Relaxed crystal structures

Mg2Ga2Al (I4/mmm), relaxed in r2SCAN:
{"group": "I4/mmm", "cell": {"a": 3.005, "c": 20.48}, "sites": [["Al", "2a", 0, 0, 0], ["Mg", "4e", 0, 0, 0.3975], ["Ga", "4e", 0, 0, 0.2034]]}

MgGa (P4/mmm), relaxed in r2SCAN:
{"group": "P4/mmm", "cell": {"a": 3.012, "c": 4.056}, "sites": [["Mg", "1a", 0, 0, 0], ["Ga", "1d", 0.5, 0.5, 0.5]]}

Mg2ZnGa2 (P4/mbm), relaxed in r2SCAN:
{"group": "P4/mbm", "cell": {"a": 6.58, "c": 4.253}, "sites": [["Zn", "2a", 0, 0, 0], ["Mg", "4h", 0.1691, 0.6691, 0.5], ["Ga", "4g", 0.6367, 0.1367, 0]]}

LiMg2Ga2 (R-3m), relaxed in PBEsol:
{"group": "R-3m", "cell": {"a": 4.733, "c": 14.118}, "sites": [["Li", "3a", 0, 0, 0], ["Mg", "6c", 0, 0, 0.3969], ["Ga", "6c", 0, 0, 0.1948]]}

LiMg2Ga2 (P4/m), relaxed in r2SCAN:
{"group": "P4/m", "cell": {"a": 6.598, "c": 4.124}, "sites": [["Li", "1a", 0, 0, 0], ["Li", "1d", 0.5, 0.5, 0.5], ["Mg", "4j", 0.3907, 0.1937, 0], ["Ga", "4k", 0.1014, 0.289, 0.5]]}

LiMg2Ga2 (P4/m), relaxed in PBEsol:
{"group": "P4/m", "cell": {"a": 6.586, "c": 4.119}, "sites": [["Li", "1a", 0, 0, 0], ["Li", "1d", 0.5, 0.5, 0.5], ["Mg", "4j", 0.3908, 0.1943, 0], ["Ga", "4k", 0.1005, 0.2893, 0.5]]}

Mg2Ga2Al (Fdd2), relaxed in r2SCAN:
{"group": "Fdd2", "cell": {"a": 9.427, "b": 15.383, "c": 5.244}, "sites": [["Mg", "16b", 0.1773, 0.0457, 0], ["Ga", "16b", 0.1837, 0.1254, 0.4853], ["Al", "8a", 0, 0, 0.5498]]}

Mg2ZnGa2 (Fdd2), relaxed in PBEsol:
{"group": "Fdd2", "cell": {"a": 9.374, "b": 14.414, "c": 5.404}, "sites": [["Mg", "16b", 0.1778, 0.0515, 0], ["Ga", "16b", 0.1792, 0.1284, 0.4916], ["Zn", "8a", 0, 0, 0.5884]]}

Li2MgGa2 (R-3m), relaxed in r2SCAN:
{"group": "R-3m", "cell": {"a": 4.448, "c": 14.015}, "sites": [["Mg", "3a", 0, 0, 0], ["Li", "6c", 0, 0, 0.4066], ["Ga", "6c", 0, 0, 0.2082]]}

Mg2Ga2Al (P4/mbm), relaxed in PBEsol:
{"group": "P4/mbm", "cell": {"a": 6.733, "c": 4.166}, "sites": [["Al", "2a", 0, 0, 0], ["Mg", "4h", 0.1714, 0.6714, 0.5], ["Ga", "4g", 0.6333, 0.1333, 0]]}

LiGa2Al2 (I4/mmm), relaxed in PBEsol:
{"group": "I4/mmm", "cell": {"a": 4.045, "c": 11.242}, "sites": [["Li", "2a", 0, 0, 0], ["Al", "4d", 0, 0.5, 0.25], ["Ga", "4e", 0, 0, 0.3932]]}

LiGa2Al2 (Cmmm), relaxed in r2SCAN:
{"group": "Cmmm", "cell": {"a": 4.018, "b": 19.999, "c": 3.981}, "sites": [["Ga", "2a", 0, 0, 0], ["Ga", "2c", 0.5, 0, 0.5], ["Li", "4j", 0, 0.0958, 0.5], ["Ga", "4i", 0, 0.3962, 0], ["Al", "4i", 0, 0.1991, 0], ["Al", "4j", 0, 0.2992, 0.5]]}

BaGa2Al2 (I4/mmm), relaxed in r2SCAN:
{"group": "I4/mmm", "cell": {"a": 4.503, "c": 11.069}, "sites": [["Ba", "2a", 0, 0, 0], ["Al", "4d", 0, 0.5, 0.25], ["Ga", "4e", 0, 0, 0.3805]]}
